Relaxed structures from a DFT study of the aqueous cleavage of the Zn-O bond of Zn(OH)(H2O)2-OGa(OH)2(H2O) (a cluster model of an oxide of In, Ga, Zn or Sn, such as IGZO or ITO) by OH⁻; 3 further explicit waters, hydrolysis

They can include metastable forms and fragments. Learned potentials proposed many of the starting structures.

The reactants' complex (1 Ga, 16 H, 11 O and 1 Zn atoms, charge -1, singlet), relaxed in B3LYP-D4 in a continuum of water:
29
pbc="F F F"
O 2.452 0.204 0.457
Ga 1.494 0.701 -1.068
O 1.033 -0.735 -2.172
O 2.389 2.058 -1.939
O -0.173 1.212 -0.338
Zn -1.765 -0.06 -0.242
O -2.515 -0.185 1.542
O -2.822 0.305 -1.819
O -0.707 -1.847 -0.475
O -1.042 0.126 -3.826
O 1.003 -1.831 1.618
O 0.989 1.772 2.249
O -0.586 -0.266 3.246
H 3.411 0.168 0.328
H 1.8 -1.179 -2.563
H 2.03 2.206 -2.826
H -0.257 -0.196 -3.331
H -3.155 0.524 1.701
H 0.005 1.574 0.556
H -3.555 -0.322 -1.897
H -0.12 -1.94 0.328
H -0.061 -1.636 -1.202
H -1.746 0.188 -3.121
H 0.479 -1.341 2.294
H 1.609 -1.149 1.238
H 0.454 1.096 2.724
H 1.666 1.247 1.766
H -0.908 -0.473 4.136
H -1.403 -0.22 2.634

The products' complex (1 Ga, 16 H, 11 O and 1 Zn atoms, charge -1, singlet), relaxed in B3LYP-D4 in a continuum of water:
29
pbc="F F F"
O -1.54 0.609 -1.936
Ga -1.774 -1.177 -1.448
O -3.444 -1.882 -1.843
O -1.484 -1.155 0.412
O -0.5 -2.156 -2.391
Zn 1.59 1.161 0.191
O 2.41 0.926 -1.546
O 1.127 -0.796 0.747
O -0.243 2.017 -0.16
O -1.714 1.127 1.93
O 2.313 1.893 1.825
O 0.47 1.269 3.607
O 2.089 -1.751 -1.621
H -1.245 0.7 -2.853
H -4.13 -1.493 -1.28
H 0.14 -0.959 0.688
H -1.818 -1.96 0.835
H 3.334 1.216 -1.548
H 1.509 -1.332 0.006
H -0.969 1.095 2.58
H -0.713 1.518 -0.9
H -0.816 1.843 0.635
H -1.695 0.258 1.461
H 2.427 2.852 1.766
H 1.2 1.519 2.954
H 0.755 0.43 3.997
H -0.711 -3.101 -2.415
H 2.26 -0.773 -1.726
H 1.171 -1.898 -1.965
